Relaxed crystal structures

Ca3Ga3N5 (P-1), relaxed in r2SCAN+rVV10:
{"group": "P-1", "cell": {"a": 5.829, "b": 6.844, "c": 8.36, "alpha": 107.3, "beta": 106.14, "gamma": 95.2}, "sites": [["Ca", "2i", 0.154, 0.1416, 0.1955], ["Ca", "2i", 0.1672, 0.3666, 0.8826], ["Ca", "2i", 0.3156, 0.9132, 0.6056], ["Ga", "2i", 0.2132, 0.4454, 0.5654], ["Ga", "2i", 0.3613, 0.6345, 0.2838], ["Ga", "2i", 0.4047, 0.8127, 0.9691], ["N", "2i", 0.1028, 0.5666, 0.3814], ["N", "2i", 0.2119, 0.7327, 0.0964], ["N", "2i", 0.2575, 0.0277, 0.8869], ["N", "2i", 0.3499, 0.1973, 0.5089], ["N", "2i", 0.4743, 0.6013, 0.7859]]}

Sr3Ga3N5 (P-1), relaxed in r2SCAN+rVV10:
{"group": "P-1", "cell": {"a": 5.912, "b": 7.193, "c": 8.651, "alpha": 108.33, "beta": 103.81, "gamma": 95.25}, "sites": [["Sr", "2i", 0.1565, 0.1543, 0.2022], ["Sr", "2i", 0.17, 0.3623, 0.8743], ["Sr", "2i", 0.317, 0.9109, 0.6081], ["Ga", "2i", 0.2092, 0.4549, 0.5687], ["Ga", "2i", 0.3763, 0.6218, 0.2842], ["Ga", "2i", 0.408, 0.8161, 0.9728], ["N", "2i", 0.113, 0.5521, 0.3808], ["N", "2i", 0.2438, 0.7251, 0.11], ["N", "2i", 0.2654, 0.0267, 0.905], ["N", "2i", 0.3388, 0.2124, 0.5265], ["N", "2i", 0.4568, 0.6089, 0.7782]]}
